Relaxed structures: Cmcm CaTi2O4(001) on Pnma TiSi(110)

5 cells of CaTi2O4(001) on 2 of TiSi(110), with [510] along [1-11]; the film is strained by +2.9% and −3.0% in the plane and +0.1% along its normal. The learned potential PET-MAD placed the film on the substrate, for up to three pairs of terminations. DFT then relaxed up to 6 Å on each side of the interface, with the rest of the substrate held and the rest of the film rigid, and the same atoms of each slab alone.

The interface (15 Ca, 60 O, 32 Si and 62 Ti atoms), relaxed in r2SCAN+rVV10:
169
Lattice="4.9881 7.4433 0 -4.9881 7.4433 0 0 0 40.32" pbc="T T F"
Si -3.152 8.054 6.688
Si 1.836 8.054 6.688
Ti -0.639 7.457 7.305
Ti 4.349 7.457 7.305
Ti 0.602 2.746 7.806
Ti 0.602 10.189 7.806
Si -1.855 9.588 7.888
Si 3.133 9.588 7.888
Si 0.633 5.261 8.159
Si 0.633 12.705 8.159
Ti -1.896 4.509 8.817
Ti -1.896 11.952 8.817
Ti -3.135 7.362 9.216
Ti 1.853 7.362 9.216
Si -0.72 6.593 9.635
Si 4.268 6.593 9.635
Si -3.172 9.814 9.94
Si 1.816 9.814 9.94
Ti -0.628 1.622 10.313
Ti -0.628 9.065 10.313
Ti 0.645 4.509 10.755
Ti 0.645 11.952 10.755
Si -1.756 3.751 11.221
Si -1.756 11.195 11.221
Si -4.263 6.955 11.488
Si 0.725 6.955 11.488
Ti -1.859 6.202 11.908
Ti 3.129 6.202 11.908
Ti -3.133 9.07 12.36
Ti 1.855 9.07 12.36
Si -0.722 8.322 12.777
Si 4.266 8.322 12.777
Si 1.772 4.101 13.056
Si 1.772 11.544 13.056
Ti -0.639 3.353 13.473
Ti -0.639 10.796 13.473
Ti 0.648 6.242 13.932
Ti 0.624 13.669 13.911
Si -1.752 5.473 14.319
Si 3.209 5.48 14.342
Si 0.72 1.246 14.65
Si 0.703 8.722 14.657
Ti 3.121 7.954 15.026
Ti -1.842 7.945 15.057
Ti 1.869 3.379 15.544
Ti 1.837 10.841 15.612
Si -0.714 2.599 15.976
Si -0.734 10.047 16.05
Si -3.178 5.909 16.101
Si 1.785 5.886 16.204
Ti -0.599 5.075 16.555
Ti -0.632 12.546 16.55
Ti -4.31 7.909 17.129
Ti 0.645 8 17.108
Si 3.122 7.381 17.512
Si -1.738 7.136 17.572
Si 0.736 2.912 17.87
Si 0.546 10.434 18.064
Ti 3.076 9.834 18.338
Ti -3.071 5.117 18.429
Ti -1.934 9.449 18.415
Ti 2.08 5.092 18.627
Si -0.397 13.565 18.811
Si -0.494 4.56 19.005
O -2.516 8.541 20.211
O 2.522 3.939 20.283
O -2.695 5.412 20.343
O 2.192 6.688 20.276
O 2.473 9.688 20.258
Ti 1.017 8.338 20.374
Ti 1.012 2.494 20.476
Ti -3.948 6.923 20.611
Ti 1.026 11.238 20.657
Ti 0.916 5.331 20.928
O -0.149 0.927 21.43
O -0.152 9.759 21.439
O -0.209 6.925 21.451
O -0.115 12.703 21.571
O -0.128 3.74 21.733
Ti 3.483 6.792 21.834
Ti -1.487 5.322 21.893
Ti -1.531 8.347 21.942
Ti -1.484 2.31 21.961
Ti -1.517 11.291 21.993
O 2.133 8.274 22.324
O -2.857 6.899 22.381
O -2.872 9.825 22.392
O 2.149 11.236 22.361
O 2.156 5.317 22.518
Ca -4.072 8.312 23.744
Ca 0.952 9.778 23.728
Ca 0.947 12.781 23.724
Ca 0.889 3.829 23.821
O -0.886 5.359 23.842
Ca 0.935 6.839 23.753
O 4.12 6.819 23.815
O -0.875 8.332 23.836
O -0.905 2.304 23.865
O -0.829 11.261 23.857
O 2.046 5.335 25.22
O -2.942 6.824 25.22
O 2.046 8.312 25.22
O -2.942 9.801 25.22
O 2.046 11.29 25.22
Ti -1.516 2.353 25.639
Ti -1.516 5.33 25.639
Ti 3.472 6.819 25.639
Ti -1.516 8.308 25.639
Ti -1.516 11.285 25.639
O -0.259 0.855 26.296
O -0.259 3.832 26.296
O -0.259 6.809 26.296
O -0.259 9.787 26.296
O -0.259 12.764 26.296
Ti 0.996 2.334 26.958
Ti 0.996 5.311 26.958
Ti -3.992 6.8 26.958
Ti 0.996 8.289 26.958
Ti 0.996 11.266 26.958
O 2.419 3.82 27.378
O -2.569 5.309 27.378
O 2.419 6.798 27.378
O -2.569 8.286 27.378
O 2.419 9.775 27.378
O 0.358 2.344 28.808
Ca -1.437 3.824 28.809
O 0.358 5.322 28.808
Ca 3.551 5.313 28.809
Ca -1.437 6.802 28.809
O 0.358 8.299 28.808
Ca 3.551 8.29 28.809
Ca -1.437 9.779 28.809
O 0.358 11.276 28.808
O 0.358 14.254 28.808
O 2.406 3.829 30.231
O -2.582 5.318 30.231
O 2.406 6.806 30.231
O -2.582 8.295 30.231
O 2.406 9.784 30.231
Ti 1.001 2.34 30.619
Ti 1.001 5.317 30.619
Ti -3.987 6.806 30.619
Ti 1.001 8.294 30.619
Ti 1.001 11.271 30.619
O -0.265 0.851 31.26
O -0.265 3.828 31.26
O -0.265 6.805 31.26
O -0.265 9.783 31.26
O -0.265 12.76 31.26
Ti -1.502 2.337 31.993
Ti -1.502 5.315 31.993
Ti 3.486 6.803 31.993
Ti -1.502 8.292 31.993
Ti -1.502 11.269 31.993
O 2.049 5.315 32.431
O -2.939 6.804 32.431
O 2.049 8.292 32.431
O -2.939 9.781 32.431
O 2.049 11.27 32.431
O -0.77 2.338 33.667
Ca 0.808 3.826 33.673
O -0.77 5.316 33.667
Ca 0.808 6.804 33.673
O 4.218 6.804 33.667
Ca -4.18 8.293 33.673
O -0.77 8.293 33.667
Ca 0.808 9.781 33.673
O -0.77 11.27 33.667
Ca 0.808 12.758 33.673

The strained slab of Cmcm CaTi2O4(001) alone (15 Ca, 60 O and 30 Ti atoms), relaxed in r2SCAN+rVV10:
105
Lattice="4.9881 7.4433 0 -4.9881 7.4433 0 0 0 26.88" pbc="T T F"
O 2.263 3.783 6.696
O -2.725 5.271 6.696
O 2.263 6.76 6.696
O -2.725 8.249 6.696
O 2.263 9.737 6.696
Ti 1.134 2.294 7.282
Ti 1.134 5.271 7.282
Ti -3.854 6.76 7.282
Ti 1.134 8.248 7.282
Ti 1.134 11.226 7.282
O -0.208 0.805 7.777
O -0.208 3.783 7.777
O -0.208 6.76 7.777
O -0.208 9.737 7.777
O -0.208 12.714 7.777
Ti -1.497 2.293 8.371
Ti -1.497 5.271 8.371
Ti 3.491 6.76 8.371
Ti -1.497 8.248 8.371
Ti -1.497 11.225 8.371
O 2.057 5.271 8.923
O -2.931 6.76 8.923
O 2.057 8.248 8.923
O -2.931 9.737 8.923
O 2.057 11.226 8.923
O -0.899 2.293 10.254
Ca 0.875 3.783 10.307
O -0.899 5.271 10.254
Ca 0.875 6.76 10.307
O 4.089 6.759 10.254
Ca -4.113 8.249 10.307
O -0.899 8.248 10.254
Ca 0.875 9.738 10.307
O -0.899 11.225 10.254
Ca 0.875 12.715 10.307
O 2.029 5.277 11.689
O -2.959 6.765 11.689
O 2.029 8.254 11.689
O -2.959 9.742 11.689
O 2.029 11.231 11.689
Ti -1.533 2.294 12.108
Ti -1.533 5.272 12.108
Ti 3.455 6.761 12.108
Ti -1.533 8.249 12.108
Ti -1.533 11.226 12.108
O -0.276 0.796 12.764
O -0.276 3.773 12.764
O -0.276 6.751 12.764
O -0.276 9.728 12.764
O -0.276 12.705 12.764
Ti 0.979 2.276 13.427
Ti 0.979 5.253 13.427
Ti -4.009 6.742 13.427
Ti 0.979 8.23 13.427
Ti 0.979 11.208 13.427
O 2.402 3.762 13.847
O -2.586 5.25 13.847
O 2.402 6.739 13.847
O -2.586 8.228 13.847
O 2.402 9.716 13.847
O 0.341 2.286 15.277
Ca -1.454 3.766 15.277
O 0.341 5.263 15.277
Ca -1.454 6.743 15.277
O 0.341 8.24 15.277
Ca 3.534 8.232 15.277
Ca -1.454 9.72 15.277
O 0.341 11.218 15.277
Ca -1.454 12.698 15.277
O 0.341 14.195 15.277
O 2.389 3.771 16.7
O -2.599 5.259 16.7
O 2.389 6.748 16.7
O -2.599 8.237 16.7
O 2.389 9.725 16.7
Ti 0.984 2.281 17.088
Ti 0.984 5.258 17.088
Ti -4.004 6.747 17.088
Ti 0.984 8.236 17.088
Ti 0.984 11.213 17.088
O -0.282 0.792 17.729
O -0.282 3.769 17.729
O -0.282 6.747 17.729
O -0.282 9.724 17.729
O -0.282 12.701 17.729
Ti -1.519 2.279 18.462
Ti -1.519 5.256 18.462
Ti 3.469 6.745 18.462
Ti -1.519 8.233 18.462
Ti -1.519 11.211 18.462
O 2.032 5.257 18.9
O -2.956 6.745 18.9
O 2.032 8.234 18.9
O -2.956 9.723 18.9
O 2.032 11.211 18.9
O -0.787 2.28 20.136
Ca 0.791 3.768 20.142
O -0.787 5.257 20.136
Ca 0.791 6.745 20.142
O 4.201 6.746 20.136
Ca -4.197 8.234 20.142
O -0.787 8.234 20.136
Ca 0.791 9.723 20.142
O -0.787 11.212 20.136
Ca 0.791 12.7 20.142

The interface (15 Ca, 60 O, 32 Si and 62 Ti atoms), relaxed in r2SCAN+rVV10:
169
Lattice="4.9881 7.4433 0 -4.9881 7.4433 0 0 0 40.32" pbc="T T F"
Ti -3.042 5.649 6.815
Ti 1.946 5.649 6.815
Si -0.548 4.837 6.886
Si -0.548 12.28 6.886
Si -3.206 8.117 7.111
Si 1.782 8.117 7.111
Ti -0.623 7.326 7.765
Ti 4.365 7.326 7.765
Ti 0.637 2.788 8.191
Ti 0.637 10.232 8.191
Si -1.806 9.532 8.361
Si 3.182 9.532 8.361
Si 0.682 5.229 8.874
Si 0.682 12.672 8.874
Ti -1.872 4.489 9.248
Ti -1.872 11.932 9.248
Ti -3.138 7.371 9.693
Ti 1.85 7.371 9.693
Si -0.746 6.614 10.156
Si 4.242 6.614 10.156
Si -3.185 9.805 10.39
Si 1.803 9.805 10.39
Ti -0.634 1.622 10.794
Ti -0.634 9.065 10.794
Ti 0.635 4.475 11.301
Ti 0.636 11.918 11.301
Si -1.774 3.738 11.697
Si -1.774 11.181 11.697
Si -4.266 6.939 11.967
Si 0.722 6.939 11.967
Ti -1.855 6.191 12.384
Ti 3.133 6.191 12.384
Ti -3.133 9.07 12.855
Ti 1.855 9.07 12.855
Si -0.727 8.307 13.274
Si 4.273 8.321 13.258
Si 1.775 4.096 13.551
Si 1.774 11.547 13.55
Ti -0.63 10.792 13.936
Ti -0.646 3.356 13.964
Ti 0.629 6.201 14.461
Ti 0.626 13.66 14.459
Si -1.823 5.484 14.87
Si 3.191 5.461 14.863
Si 0.71 1.241 15.119
Si 0.742 8.664 15.102
Ti 3.148 7.929 15.514
Ti -1.858 7.921 15.579
Ti 1.865 3.346 15.988
Ti 1.852 10.822 15.992
Si -0.681 10.05 16.349
Si -0.726 2.638 16.434
Si 1.804 5.72 16.876
Si -3.171 5.787 16.923
Ti -0.638 5.113 17.032
Ti -0.62 12.485 17.079
Ti 0.613 7.927 17.517
Ti -4.352 8.001 17.541
Si 3.229 7.162 17.955
Si 0.623 3.211 18.315
Si 0.63 10.447 18.299
Si -1.732 7.069 18.354
Ti -1.97 9.612 18.401
Ti 3.041 9.583 18.627
O -1.695 3.665 20.141
O -1.716 6.738 20.093
O 3.317 5.268 20.207
Ti -0.323 5.175 20.26
O 3.327 8.445 20.296
O -1.657 9.773 20.263
Ti -0.382 14.261 20.324
Ti -0.209 8.308 20.457
Ti -0.306 11.317 20.53
Ti -0.152 2.323 20.642
O 0.932 6.755 21.221
O 0.915 12.771 21.221
O -4.045 8.212 21.336
O 0.946 3.877 21.386
O 0.875 9.775 21.413
Ti 2.261 5.323 21.8
Ti -2.744 6.776 21.814
Ti 2.272 11.231 21.808
Ti 2.221 8.297 21.858
Ti -2.758 9.765 21.874
O -1.363 5.284 22.169
O 3.622 6.803 22.239
O -1.359 8.22 22.241
O -1.372 11.277 22.316
O -1.352 2.354 22.359
Ca -0.183 0.82 23.637
Ca -0.172 3.831 23.645
Ca -0.201 6.77 23.603
Ca -0.184 9.762 23.636
Ca -0.182 12.75 23.633
O 1.624 5.325 23.72
O -3.349 6.768 23.696
O 1.591 8.263 23.721
O -3.38 9.753 23.724
O 1.613 11.27 23.704
O -1.3 2.316 25.104
O -1.3 5.293 25.104
O 3.688 6.781 25.104
O -1.3 8.27 25.104
O -1.3 11.247 25.104
Ti 2.262 5.298 25.522
Ti -2.726 6.786 25.522
Ti 2.262 8.275 25.522
Ti -2.726 9.764 25.522
Ti 2.262 11.252 25.522
O 1.006 3.819 26.179
O 1.006 6.796 26.179
O -3.982 8.284 26.179
O 1.006 9.773 26.179
O 1.006 12.751 26.179
Ti -0.25 2.339 26.842
Ti -0.25 5.316 26.842
Ti -0.25 8.294 26.842
Ti -0.249 11.271 26.842
Ti -0.249 14.248 26.842
O -1.673 3.83 27.262
O 3.316 5.319 27.262
O -1.673 6.808 27.262
O 3.316 8.296 27.262
O -1.673 9.785 27.262
O 0.388 2.329 28.692
Ca 2.183 3.826 28.692
Ca -2.805 5.315 28.692
O 0.388 5.306 28.692
Ca 2.183 6.803 28.692
Ca -2.805 8.292 28.692
O 0.388 8.284 28.692
Ca 2.184 9.781 28.692
O 0.388 11.261 28.692
O 0.388 14.238 28.692
O -1.66 3.821 30.115
O 3.328 5.31 30.115
O -1.66 6.799 30.115
O 3.328 8.287 30.115
O -1.66 9.776 30.115
Ti -0.255 2.334 30.503
Ti -0.255 5.311 30.503
Ti -0.255 8.288 30.503
Ti -0.255 11.266 30.503
Ti -0.255 14.243 30.503
O 1.012 3.823 31.143
O 1.012 6.8 31.143
O -3.977 8.289 31.143
O 1.012 9.777 31.143
O 1.011 12.755 31.143
Ti 2.248 5.313 31.877
Ti -2.74 6.802 31.877
Ti 2.248 8.291 31.877
Ti -2.74 9.779 31.877
Ti 2.248 11.268 31.877
O -1.303 2.335 32.314
O -1.303 5.313 32.314
O 3.685 6.801 32.314
O -1.303 8.29 32.314
O -1.303 11.267 32.314
Ca -0.062 0.847 33.556
O 1.517 2.335 33.55
Ca -0.062 3.824 33.556
O 1.517 5.312 33.55
O -3.471 6.801 33.55
Ca -0.062 6.801 33.556
O 1.517 8.29 33.55
Ca -0.062 9.779 33.556
O 1.517 11.267 33.55
Ca -0.062 12.756 33.556

The interface (15 Ca, 60 O, 32 Si and 62 Ti atoms), relaxed in r2SCAN+rVV10:
169
Lattice="4.9881 7.4433 0 -4.9881 7.4433 0 0 0 40.96" pbc="T T F"
Si -0.548 4.837 6.824
Ti -3.042 5.649 6.753
Ti 1.946 5.649 6.753
Si -0.548 12.28 6.824
Si -3.206 8.117 7.048
Si 1.782 8.117 7.048
Ti -0.623 7.326 7.702
Ti 4.365 7.326 7.702
Ti 0.637 2.788 8.129
Ti 0.637 10.232 8.129
Si -1.806 9.532 8.299
Si 3.182 9.532 8.299
Si 0.682 5.229 8.812
Si 0.682 12.672 8.812
Ti -1.872 4.489 9.186
Ti -1.872 11.932 9.186
Ti -3.138 7.371 9.631
Ti 1.85 7.371 9.631
Si -0.746 6.614 10.094
Si 4.242 6.614 10.094
Si -3.185 9.805 10.327
Si 1.803 9.805 10.327
Ti -0.634 1.622 10.732
Ti -0.634 9.065 10.732
Ti 0.635 4.475 11.238
Ti 0.636 11.918 11.238
Si -1.774 3.738 11.635
Si -1.774 11.181 11.635
Si -4.266 6.939 11.905
Si 0.722 6.939 11.905
Ti -1.855 6.191 12.322
Ti 3.133 6.191 12.322
Ti -3.133 9.07 12.792
Ti 1.855 9.07 12.792
Si -0.719 8.318 13.195
Si 4.258 8.315 13.205
Si 1.769 4.096 13.504
Si 1.771 11.539 13.498
Ti -0.645 3.344 13.918
Ti -0.642 10.791 13.914
Ti 0.648 6.222 14.398
Ti 0.627 13.664 14.372
Si -1.776 5.481 14.774
Si 3.188 5.465 14.806
Si 0.704 1.269 15.034
Si 0.726 8.715 15.024
Ti -1.857 7.939 15.46
Ti 3.125 7.913 15.501
Ti 1.851 3.363 15.982
Ti 1.851 10.841 15.98
Si -0.767 2.593 16.43
Si -0.736 10.039 16.391
Si -3.143 5.862 16.696
Si 1.855 5.769 16.848
Ti -0.588 5.103 16.968
Ti -0.562 12.515 16.971
Ti -4.306 7.989 17.395
Ti 0.732 7.992 17.378
Si 3.336 7.143 18.047
Si -1.647 7.264 17.988
Si 0.591 3.009 18.261
Si 0.619 10.417 18.263
Ti -1.929 9.633 18.721
Ti 3.058 9.478 18.884
Ca -2.909 5.165 19.468
Ca 0.962 6.902 20.38
Ca -4.177 8.11 20.657
O -2.269 9.709 20.702
O -2.102 3.615 20.784
O 2.666 8.451 20.788
Ca 0.946 3.809 20.906
O 2.487 5.393 20.913
O -2.534 6.682 21.005
Ca 0.878 9.93 21.016
O -0.246 5.37 22.1
O -0.242 8.229 22.097
O -0.207 2.275 22.154
O -0.33 11.319 22.198
O -0.3 14.265 22.163
Ti 3.379 5.363 22.429
Ti -1.678 3.86 22.55
Ti -1.648 6.777 22.519
Ti 3.289 8.284 22.543
Ti -1.725 9.757 22.561
O 2.066 3.854 23.226
O 2.124 6.796 23.302
O -2.889 8.244 23.304
O 2.055 9.805 23.275
O -2.851 5.322 23.382
Ti 0.824 2.316 23.869
Ti 0.8 5.359 23.889
Ti -4.204 6.781 23.896
Ti 0.802 8.243 23.882
Ti 0.79 11.327 23.89
O -0.581 3.831 24.27
O -0.589 6.794 24.33
O 4.384 8.291 24.305
O -0.614 9.768 24.269
O -0.603 12.778 24.329
O 1.438 2.334 25.713
Ca -1.755 5.32 25.714
O 1.438 5.312 25.713
O -3.55 6.8 25.713
Ca 3.233 6.809 25.714
Ca -1.755 8.297 25.714
O 1.438 8.289 25.713
Ca 3.233 9.786 25.714
Ca -1.755 11.275 25.714
O 1.438 11.266 25.713
O -0.623 3.835 27.144
O -0.623 6.812 27.144
O 4.365 8.301 27.144
O -0.623 9.79 27.144
O -0.623 12.767 27.144
Ti 0.799 2.347 27.564
Ti 0.799 5.324 27.564
Ti -4.189 6.813 27.564
Ti 0.799 8.301 27.564
Ti 0.799 11.279 27.564
O 2.058 3.824 28.222
O -2.93 5.313 28.222
O 2.058 6.802 28.222
O -2.93 8.29 28.222
O 2.058 9.779 28.222
Ti -1.678 3.815 28.882
Ti 3.311 5.304 28.882
Ti -1.678 6.793 28.882
Ti 3.311 8.281 28.882
Ti -1.678 9.77 28.882
O -0.25 2.32 29.302
O -0.25 5.298 29.302
O -0.25 8.275 29.302
O -0.25 11.252 29.302
O -0.25 14.229 29.302
O -2.303 3.816 30.726
Ca 0.912 3.813 30.675
O 2.685 5.305 30.726
O -2.303 6.793 30.726
Ca 0.912 6.791 30.675
Ca -4.076 8.279 30.675
O 2.685 8.282 30.726
O -2.303 9.771 30.726
Ca 0.912 9.768 30.675
Ca 0.912 12.745 30.675
O -0.277 2.326 32.053
O -0.277 5.303 32.053
O -0.277 8.281 32.053
O -0.277 11.258 32.053
O -0.277 14.235 32.053
Ti -1.719 3.815 32.628
Ti 3.269 5.303 32.628
Ti -1.719 6.792 32.628
Ti 3.269 8.281 32.628
Ti -1.719 9.769 32.628
O 1.972 3.812 33.201
O -3.017 5.3 33.201
O 1.972 6.789 33.201
O -3.017 8.278 33.201
O 1.972 9.766 33.201
Ti 0.642 2.324 33.662
Ti 0.642 5.301 33.662
Ti -4.346 6.79 33.662
Ti 0.643 8.279 33.662
Ti 0.643 11.256 33.662
O -0.506 0.834 34.258
O -0.506 3.811 34.258
O -0.506 6.788 34.258
O -0.506 9.766 34.258
O -0.506 12.743 34.258

The strained slab of Cmcm CaTi2O4(001) alone (15 Ca, 60 O and 30 Ti atoms), relaxed in r2SCAN+rVV10:
105
Lattice="4.9881 7.4433 0 -4.9881 7.4433 0 0 0 28.8" pbc="T T F"
Ca -2.04 5.327 6.88
Ca 0.923 3.794 8.404
Ca 0.923 6.861 8.403
Ca -4.058 8.053 8.447
Ca 0.93 10.045 8.447
O -2.276 3.867 8.452
O 2.501 5.328 8.528
O -2.276 6.788 8.452
O 2.475 8.393 8.535
O -2.513 9.705 8.535
O -0.261 2.315 9.749
O -0.261 8.34 9.749
O -0.234 5.327 9.753
O -0.332 11.271 9.8
O -0.332 14.27 9.8
Ti 3.359 5.327 10.083
Ti -1.693 3.893 10.188
Ti -1.693 6.761 10.188
Ti 3.253 8.317 10.165
Ti -1.735 9.781 10.165
O 2.066 3.85 10.904
O 2.066 6.804 10.904
O -2.931 8.255 10.91
O 2.057 9.843 10.91
O -2.885 5.327 11.012
Ti 0.78 2.34 11.527
Ti 0.795 5.327 11.541
Ti -4.223 6.796 11.535
Ti 0.78 8.313 11.527
Ti 0.765 11.301 11.535
O -0.604 3.843 11.932
O -0.605 6.812 11.932
O 4.365 8.309 11.949
O -0.624 9.79 11.95
O -0.625 12.771 11.95
O 1.417 2.346 13.357
Ca -1.776 5.332 13.357
O 1.417 5.324 13.357
O -3.571 6.812 13.357
Ca 3.213 6.821 13.357
Ca -1.776 8.31 13.357
O 1.417 8.301 13.357
Ca 3.213 9.798 13.357
Ca -1.775 11.287 13.357
O 1.417 11.278 13.357
O -0.643 3.847 14.788
O -0.643 6.824 14.788
O 4.345 8.313 14.788
O -0.643 9.802 14.788
O -0.643 12.779 14.788
Ti 0.779 2.359 15.208
Ti 0.779 5.336 15.208
Ti -4.209 6.825 15.208
Ti 0.779 8.313 15.208
Ti 0.779 11.291 15.208
O 2.037 3.836 15.866
O -2.951 5.325 15.866
O 2.037 6.814 15.866
O -2.951 8.303 15.866
O 2.037 9.791 15.866
Ti -1.698 3.827 16.526
Ti 3.29 5.316 16.526
Ti -1.698 6.805 16.526
Ti 3.29 8.293 16.526
Ti -1.698 9.782 16.526
O -0.271 2.332 16.945
O -0.271 5.31 16.945
O -0.271 8.287 16.945
O -0.271 11.264 16.945
O -0.271 14.242 16.945
Ca 0.891 3.825 18.319
Ca 0.891 6.803 18.319
Ca -4.097 8.291 18.319
Ca 0.892 9.78 18.319
Ca 0.891 12.757 18.319
O -2.324 3.828 18.37
O 2.664 5.317 18.37
O -2.324 6.805 18.37
O 2.664 8.294 18.37
O -2.324 9.783 18.37
O -0.298 2.338 19.697
O -0.298 5.315 19.697
O -0.298 8.293 19.697
O -0.298 11.27 19.697
O -0.298 14.247 19.697
Ti -1.74 3.827 20.271
Ti 3.248 5.315 20.271
Ti -1.74 6.804 20.271
Ti 3.248 8.293 20.271
Ti -1.74 9.781 20.271
O 1.951 3.824 20.845
O -3.037 5.312 20.845
O 1.951 6.801 20.845
O -3.037 8.29 20.845
O 1.951 9.778 20.845
Ti 0.622 2.336 21.306
Ti 0.622 5.313 21.306
Ti -4.366 6.802 21.306
Ti 0.622 8.291 21.306
Ti 0.622 11.268 21.306
O -0.527 0.846 21.902
O -0.527 3.823 21.902
O -0.527 6.8 21.902
O -0.527 9.778 21.902
O -0.527 12.755 21.902
